Relaxed structures: Cmcm YSi(001) on Fm-3m Co2MnSi(110)

3 cells of YSi(001) on 3 of Co2MnSi(110), with [1-10] along [001]; the film is strained by +2.4% and −4.7% in the plane and +0.3% along its normal. The learned potential PET-MAD placed the film on the substrate, for up to three pairs of terminations. DFT then relaxed up to 6 Å on each side of the interface, with the rest of the substrate held and the rest of the film rigid, and the same atoms of each slab alone.

The interface (36 Co, 18 Mn, 36 Si and 18 Y atoms), relaxed in r2SCAN+rVV10:
108
Lattice="0 5.573 0 -11.8221 0 0 0 0 35.84" pbc="T T F"
Si -9.852 0 7.056
Si -5.911 0 7.056
Si -1.97 0 7.056
Co -7.881 1.393 7.056
Co -3.941 1.393 7.056
Co 0 1.393 7.056
Mn -9.852 2.787 7.056
Mn -5.911 2.787 7.056
Mn -1.97 2.787 7.056
Co -7.881 4.18 7.056
Co -3.941 4.18 7.056
Co 0 4.18 7.056
Mn -7.881 0 9.026
Mn -3.941 0 9.026
Mn 0 0 9.026
Co -9.852 1.393 9.026
Co -5.911 1.393 9.026
Co -1.97 1.393 9.026
Si -7.881 2.787 9.026
Si -3.941 2.787 9.026
Si 0 2.787 9.026
Co -9.852 4.18 9.026
Co -5.911 4.18 9.026
Co -1.97 4.18 9.026
Si -9.852 0 10.997
Si -5.911 0 10.997
Si -1.97 0 10.997
Co -7.881 1.393 10.997
Co -3.941 1.393 10.997
Co 0 1.393 10.997
Mn -9.852 2.787 10.997
Mn -5.911 2.787 10.997
Mn -1.97 2.787 10.997
Co -7.881 4.18 10.997
Co -3.941 4.18 10.997
Co 0 4.18 10.997
Mn -11.819 0 12.954
Mn -7.88 0 12.962
Co -9.846 1.393 12.972
Co -5.914 1.382 12.973
Co -1.97 1.394 12.964
Si -11.82 2.787 12.963
Si -7.878 2.787 12.982
Si -3.948 2.78 12.96
Co -9.848 4.183 12.971
Co -5.913 4.179 12.978
Co -1.969 4.191 12.954
Mn -3.949 5.568 12.956
Co -3.958 1.364 14.922
Co -0.011 1.375 14.924
Mn -9.858 2.795 14.924
Mn -5.925 2.769 14.939
Mn -1.98 2.819 14.896
Co -3.955 4.184 14.938
Co -0.008 4.209 14.944
Si -1.972 5.555 14.933
Si -9.861 0.018 14.952
Co -7.888 1.345 14.97
Co -7.889 4.231 14.961
Si -5.92 5.553 15.009
Co -1.977 1.442 16.747
Si -7.889 2.794 16.712
Si -11.805 2.778 16.769
Si -3.936 2.757 16.803
Co -9.877 1.477 16.942
Co -9.88 4.197 16.896
Mn -0.017 0.004 17.043
Co -5.883 1.413 16.995
Co -5.92 4.06 17.007
Co -1.96 4.075 17.016
Mn -3.868 5.54 16.951
Mn -7.904 0.014 17.219
Si -10.049 0.223 18.89
Si -6 2.656 18.987
Y -1.288 1.592 19.244
Y -9.085 3.109 19.249
Si -2.464 4.287 19.253
Y -5.248 5.399 19.394
Y -0.082 4.512 21.067
Si -2.923 0.03 21.2
Y -8.046 0.72 21.192
Si -10.844 1.81 21.171
Si -6.897 3.643 21.154
Y -4.029 2.697 21.251
Si -10.23 0.426 23.106
Y -1.217 1.53 23.108
Si -6.28 2.281 23.099
Y -9.142 3.347 23.104
Si -2.306 4.176 23.122
Y -5.194 5.22 23.117
Si -2.965 0.002 25.027
Y -7.998 0.809 25.043
Si -10.847 1.859 25.027
Y -4.057 2.667 25.043
Si -6.906 3.717 25.027
Y -0.116 4.525 25.043
Si -10.232 0.483 26.981
Y -1.26 1.542 26.959
Si -6.291 2.341 26.981
Y -9.141 3.399 26.959
Si -2.35 4.199 26.981
Y -5.2 5.257 26.959
Y -8.023 0.869 28.891
Si -10.813 1.756 28.912
Y -4.082 2.727 28.891
Si -6.873 3.613 28.912
Y -0.141 4.585 28.891
Si -2.932 5.471 28.912

The strained slab of Cmcm YSi(001) alone (18 Si and 18 Y atoms), relaxed in r2SCAN+rVV10:
36
Lattice="0 5.573 0 -11.8221 0 0 0 0 23.04" pbc="T T F"
Si -10.703 0.292 6.646
Si -6.762 2.15 6.646
Si -2.821 4.008 6.646
Y -1.678 1.184 6.671
Y -9.559 3.042 6.671
Y -5.618 4.899 6.671
Y -8.435 0.501 8.608
Si -11.275 1.54 8.592
Y -4.494 2.359 8.608
Si -7.334 3.397 8.592
Y -0.554 4.216 8.608
Si -3.393 5.255 8.592
Y -1.688 1.235 10.536
Y -9.569 3.092 10.536
Y -5.628 4.95 10.536
Si -10.662 0.168 10.564
Si -6.721 2.026 10.564
Si -2.78 3.883 10.564
Y -8.444 0.532 12.481
Si -11.293 1.582 12.466
Y -4.504 2.39 12.481
Si -7.353 3.44 12.466
Y -0.563 4.248 12.481
Si -3.412 5.298 12.466
Si -10.679 0.206 14.42
Y -1.706 1.265 14.398
Si -6.738 2.064 14.42
Y -9.588 3.122 14.398
Si -2.797 3.922 14.42
Y -5.647 4.98 14.398
Y -8.469 0.592 16.33
Y -4.529 2.45 16.33
Y -0.588 4.308 16.33
Si -11.26 1.478 16.35
Si -7.319 3.336 16.35
Si -3.379 5.194 16.35
